Relaxed structures: Fm-3m ZrN(100) on F-43m DyNiSb(100)

4 cells of ZrN(100) on 2 of DyNiSb(100), with [01-1] along [001]; the film is strained by −2.8% and −2.8% in the plane and +1.1% along its normal. The learned potential PET-MAD placed the film on the substrate, for up to three pairs of terminations. DFT then relaxed up to 6 Å on each side of the interface, with the rest of the substrate held and the rest of the film rigid, and the same atoms of each slab alone.

The interface (14 Dy, 24 N, 14 Ni, 14 Sb and 24 Zr atoms), relaxed in r2SCAN+rVV10:
90
Lattice="4.4503 4.4503 0 -4.4503 4.4503 0 0 0 50.4" pbc="T T F"
Ni -2.224 4.453 7.652
Sb -2.228 2.236 8.802
Dy 0.083 4.453 8.842
Dy 4.364 4.454 8.842
Sb -2.227 6.668 8.8
Ni 0 2.228 10.417
Ni 0 6.678 10.417
Dy -2.227 2.232 11.981
Sb 0.006 4.45 11.982
Sb 4.44 4.451 11.982
Dy -2.225 6.669 11.981
Ni -2.225 4.45 13.554
Ni 2.225 4.45 13.554
Dy 0 0 15.127
Sb -2.225 2.225 15.127
Sb 2.225 2.225 15.127
Dy 0 4.45 15.127
Ni 0 2.225 16.701
Ni 0 6.675 16.701
Sb 0 0 18.274
Dy -2.225 2.225 18.274
Dy 2.225 2.225 18.274
Sb 0 4.45 18.274
Ni -2.225 4.45 19.848
Ni 2.225 4.45 19.848
Dy 0 0 21.421
Sb -2.225 2.225 21.421
Sb 2.225 2.225 21.421
Dy 0 4.45 21.421
Ni 0 2.225 22.995
Ni 0 6.675 22.995
Dy -2.219 2.225 24.568
Dy 2.217 2.225 24.569
Sb -0.001 4.458 24.555
Sb -0.001 8.892 24.555
Ni -2.227 4.45 26.128
Ni 2.223 4.45 26.128
Sb -2.11 2.224 27.719
Sb 2.105 2.224 27.72
Dy -0.002 4.603 27.657
Dy -0.003 8.746 27.657
Ni -0.004 2.224 29.205
Zr 2.223 2.223 30.84
Zr 2.217 6.674 30.84
N -0.005 6.674 31.032
N -0.006 2.223 31.115
N -2.231 4.448 31.124
N 2.22 4.449 31.124
Zr -0.006 4.456 31.088
Zr -0.006 8.891 31.088
N 2.222 2.223 33.237
N 2.217 6.674 33.237
N -0.006 4.446 33.294
N 4.445 4.452 33.294
Zr -0.006 2.223 33.358
Zr -2.231 4.449 33.382
Zr 2.22 4.449 33.382
Zr -0.006 6.674 33.378
N -0.006 2.223 35.67
Zr 2.22 2.223 35.67
N -2.231 4.448 35.67
Zr -0.006 4.448 35.67
N 2.219 4.448 35.67
Zr 4.445 4.448 35.67
N -0.006 6.674 35.67
Zr 2.22 6.674 35.67
Zr -0.006 2.223 37.984
N 2.22 2.223 37.984
Zr -2.231 4.448 37.984
N -0.006 4.448 37.984
Zr 2.219 4.448 37.984
N 4.445 4.448 37.984
Zr -0.006 6.674 37.984
N 2.22 6.674 37.984
N -0.007 2.221 40.314
Zr 2.217 2.221 40.278
N -2.232 4.446 40.314
Zr -0.008 4.447 40.278
N 2.219 4.446 40.314
Zr 4.442 4.447 40.278
N -0.007 6.672 40.314
Zr 2.217 6.672 40.278
Zr -0.007 2.223 42.49
Zr -2.232 4.448 42.49
Zr 2.218 4.448 42.49
Zr -0.007 6.673 42.49
N 2.219 2.223 42.719
N -0.006 4.448 42.719
N 4.444 4.448 42.719
N 2.219 6.673 42.719

The strained slab of Fm-3m ZrN(100) alone (24 N and 24 Zr atoms), relaxed in r2SCAN+rVV10:
48
Lattice="4.4503 4.4503 0 -4.4503 4.4503 0 0 0 25.6" pbc="T T F"
N -0.009 2.223 6.936
N -2.234 4.448 6.936
N 2.216 4.448 6.936
N -0.009 6.673 6.936
Zr 2.216 2.223 7.127
Zr -0.009 4.448 7.127
Zr 4.441 4.448 7.127
Zr 2.216 6.673 7.127
Zr -0.009 2.223 9.348
N 2.216 2.223 9.321
Zr -2.234 4.448 9.348
N -0.009 4.448 9.321
Zr 2.216 4.448 9.348
N 4.441 4.448 9.321
Zr -0.009 6.673 9.348
N 2.216 6.673 9.321
N -0.009 2.223 11.643
Zr 2.216 2.223 11.643
N -2.234 4.448 11.643
Zr -0.009 4.448 11.643
N 2.216 4.448 11.643
Zr 4.441 4.448 11.643
N -0.009 6.673 11.643
Zr 2.216 6.673 11.643
Zr -0.009 2.223 13.957
N 2.216 2.223 13.957
Zr -2.234 4.448 13.957
N -0.009 4.448 13.957
Zr 2.216 4.448 13.957
N 4.441 4.448 13.957
Zr -0.009 6.673 13.957
N 2.216 6.673 13.957
N -0.01 2.221 16.287
Zr 2.214 2.221 16.251
N -2.235 4.446 16.287
Zr -0.011 4.446 16.251
N 2.215 4.446 16.287
Zr 4.439 4.446 16.251
N -0.01 6.671 16.287
Zr 2.214 6.671 16.251
Zr -0.011 2.222 18.463
Zr -2.236 4.448 18.463
Zr 2.214 4.448 18.463
Zr -0.011 6.673 18.463
N 2.215 2.222 18.692
N -0.01 4.447 18.692
N 4.44 4.447 18.692
N 2.215 6.673 18.692
